Relaxed surfaces of FeNi2Pt2 (P4/m)

Miller indices refer to the conventional cell with roughly a = 6.0 Å, c = 3.6 Å. A slab's termination, or an adsorbate's site, needn't be the most stable one. Unless it was free, the lattice is the bulk crystal's, which may come from another functional.

A (211) slab (10 Fe, 20 Ni and 20 Pt atoms, net moment 57.9 μB), relaxed in r2SCAN:
50
Lattice="6.997 0 0 3.2802 8.6112 0 0 0 22.9356" pbc="T T F"
Pt 4.765 0.672 7.144
Pt 5.957 7.517 7.14
Ni 2.287 1.45 7.218
Fe 6.769 2.358 7.229
Ni 4.392 3.217 7.234
Pt 1.785 4.03 7.185
Pt 3.926 5.755 7.207
Fe 8.451 6.619 7.202
Ni 3.512 8.32 7.226
Ni 6.329 4.816 7.261
Ni 5.33 2.017 9.247
Fe 3.294 0.243 9.295
Pt 0.793 1.134 9.295
Pt 2.897 2.877 9.331
Ni 7.349 3.666 9.276
Fe 4.923 4.555 9.325
Ni 2.528 5.453 9.347
Pt 6.956 6.245 9.316
Ni 4.521 7.083 9.368
Pt 9.079 7.982 9.363
Pt 5.922 3.352 11.413
Ni 3.477 4.246 11.427
Pt 8.033 5.107 11.448
Ni 5.486 5.892 11.448
Ni 6.363 0.711 11.509
Pt 3.918 1.605 11.522
Fe 1.422 2.478 11.468
Fe 3.062 6.784 11.468
Ni 7.635 7.676 11.487
Pt 5.088 8.461 11.487
Fe 4.917 0.402 13.61
Pt 6.944 2.08 13.604
Pt 2.051 3.823 13.64
Fe 6.547 4.714 13.641
Pt 4.042 5.587 13.572
Ni 8.6 6.486 13.568
Pt 6.165 7.323 13.62
Ni 3.595 8.116 13.588
Ni 2.491 1.291 13.66
Ni 4.51 2.94 13.688
Ni 3.511 0.141 15.675
Ni 5.448 1.74 15.702
Fe 3.072 2.599 15.707
Ni 7.554 3.507 15.717
Ni 2.611 5.248 15.71
Fe 4.67 6.949 15.734
Pt 9.194 7.813 15.728
Pt 1.058 0.927 15.75
Pt 5.076 4.285 15.791
Pt 7.164 6.051 15.795

A (100) slab (8 Fe, 16 Ni and 16 Pt atoms, net moment 46.1 μB), relaxed in r2SCAN:
40
Lattice="5.9962 0 0 0 7.212 0 0 0 26.2124" pbc="T T F"
Fe 5.926 0 7.443
Pt 4.132 1.781 7.856
Pt 4.132 5.431 7.856
Ni 2.422 0 8.434
Ni 2.504 3.606 8.533
Pt 0.697 1.892 8.881
Pt 0.697 5.32 8.881
Ni 4.75 3.606 9.503
Ni 4.774 0 9.55
Fe 2.981 1.795 10.135
Fe 2.981 5.417 10.135
Ni 1.217 0 10.636
Ni 1.245 3.606 10.755
Pt 5.36 1.822 11.273
Pt 5.36 5.39 11.273
Ni 3.588 3.606 11.841
Ni 3.623 0 11.855
Pt 1.827 1.768 12.467
Pt 1.827 5.444 12.467
Fe 5.975 0 13.092
Fe 0.022 3.606 13.12
Pt 4.169 1.838 13.746
Pt 4.169 5.374 13.746
Ni 2.408 0 14.371
Ni 2.374 3.606 14.358
Pt 0.636 1.784 14.94
Pt 0.636 5.428 14.94
Ni 4.752 0 15.457
Ni 4.779 3.606 15.576
Fe 3.015 1.811 16.077
Fe 3.015 5.401 16.077
Ni 1.246 0 16.71
Ni 1.222 3.606 16.662
Pt 5.3 1.714 17.331
Pt 5.3 5.498 17.331
Ni 3.492 0 17.679
Ni 3.575 3.606 17.779
Pt 1.864 1.825 18.357
Pt 1.864 5.387 18.357
Fe 0.07 3.606 18.77

A (111) slab (16 Fe, 32 Ni and 32 Pt atoms, net moment 92.3 μB), relaxed in r2SCAN:
80
Lattice="6.997 0 0 3.2802 13.4913 0 0 0 25.2076" pbc="T T F"
Fe 4.927 12.35 7.37
Ni 9.598 13.125 7.617
Pt 3.628 0.41 7.742
Ni 4.426 6.379 7.665
Pt 1.803 7.175 7.76
Ni 1.189 1.143 8.029
Ni 6.399 7.917 8.018
Pt 3.913 8.761 8.234
Pt 5.762 2.007 8.264
Fe 3.303 2.799 8.516
Fe 8.451 9.553 8.529
Pt 5.919 10.4 8.64
Pt 7.763 3.654 8.761
Ni 3.463 11.22 8.95
Ni 5.337 4.444 9.01
Pt 2.871 5.252 9.245
Pt 8.037 12.011 9.256
Ni 7.306 6.063 9.482
Ni 5.526 12.811 9.591
Fe 6.786 0.167 9.898
Fe 4.939 6.916 9.91
Ni 4.413 0.98 10.21
Ni 2.569 7.746 10.183
Pt 1.803 1.769 10.431
Pt 6.946 8.521 10.41
Ni 4.509 9.32 10.692
Ni 6.358 2.543 10.751
Pt 3.933 3.413 10.975
Pt 9.064 10.162 10.991
Fe 1.422 4.239 11.223
Fe 6.56 11.002 11.2
Pt 5.936 5.086 11.484
Pt 4.068 11.841 11.489
Ni 3.492 5.923 11.744
Ni 8.612 12.671 11.743
Pt 8.054 6.72 12.011
Pt 2.899 0.001 12.073
Ni 0.338 0.75 12.319
Ni 5.476 7.484 12.307
Fe 4.915 1.59 12.622
Fe 3.067 8.32 12.585
Ni 2.506 2.426 12.9
Ni 7.644 9.16 12.888
Pt 5.083 9.908 13.134
Pt 6.925 3.189 13.196
Ni 4.49 3.987 13.463
Ni 2.65 10.73 13.465
Pt 2.046 4.824 13.723
Pt 7.194 11.56 13.718
Fe 6.56 5.67 13.984
Fe 4.702 12.399 14.007
Pt 4.05 6.496 14.233
Pt 9.195 13.239 14.217
Ni 3.473 0.589 14.515
Ni 8.621 7.366 14.457
Pt 1.036 1.389 14.797
Pt 6.179 8.141 14.777
Ni 5.413 2.164 15.025
Ni 3.569 8.929 14.997
Fe 3.043 2.994 15.298
Fe 8.193 9.742 15.309
Ni 5.736 10.59 15.616
Ni 7.674 3.847 15.725
Pt 5.111 4.657 15.962
Pt 3.225 11.39 15.952
Ni 2.645 5.466 16.198
Ni 7.799 12.18 16.258
Pt 7.216 6.256 16.447
Pt 5.343 13 16.567
Fe 6.528 0.357 16.679
Fe 4.679 7.111 16.692
Pt 2.22 7.903 16.944
Pt 4.069 1.149 16.974
Ni 1.583 1.992 17.189
Ni 6.793 8.766 17.179
Pt 6.179 2.734 17.447
Ni 3.556 3.531 17.542
Pt 4.354 9.5 17.466
Ni 8.661 10.276 17.59
Fe 6.335 11.051 17.837

A (201) slab (10 Fe, 20 Ni and 20 Pt atoms, net moment 57.8 μB), relaxed in r2SCAN with the first 19 atoms held:
50
Lattice="5.9962 0 0 0 9.3791 0 0 0 25.5728" pbc="T T F"
Pt 5.36 5.76 10.825
Ni 4.724 3.243 11.032
Pt 4.163 0.732 11.232
Ni 3.602 7.505 11.547
Fe 2.998 5.015 11.721
Ni 2.394 2.526 11.895
Pt 1.833 9.298 12.21
Ni 1.273 6.788 12.409
Pt 0.636 4.27 12.617
Fe 0 1.712 12.873
Pt 5.36 8.533 13.13
Ni 4.724 6.016 13.338
Pt 4.163 3.505 13.537
Ni 3.602 0.898 13.852
Fe 2.998 7.788 14.026
Ni 2.394 5.299 14.2
Pt 1.833 2.692 14.515
Ni 1.273 0.181 14.715
Pt 0.636 7.043 14.922
Fe 2.994 9.006 7.399
Ni 2.306 6.157 7.516
Pt 1.821 3.684 7.675
Ni 1.207 1.191 7.912
Pt 0.669 8.09 7.98
Fe 0.033 5.461 8.321
Pt 5.331 2.961 8.531
Ni 4.853 0.404 8.734
Pt 4.218 7.276 8.793
Ni 3.631 4.732 9.156
Fe 3.041 2.175 9.327
Ni 2.403 9.092 9.633
Pt 1.875 6.499 9.931
Ni 1.293 3.987 10.113
Pt 0.631 1.492 10.355
Fe 5.991 8.292 10.536
Fe 5.992 4.507 15.198
Pt 5.35 1.958 15.432
Ni 4.708 8.804 15.618
Pt 4.11 6.282 15.804
Ni 3.534 3.691 16.223
Fe 2.971 1.226 16.38
Ni 2.362 8.08 16.592
Pt 1.797 5.499 16.893
Ni 1.196 3.04 16.983
Pt 0.678 0.489 17.224
Fe 5.98 7.359 17.407
Pt 5.356 4.735 17.701
Ni 4.848 2.247 17.837
Pt 4.189 9.121 18.052
Ni 3.716 6.639 18.204
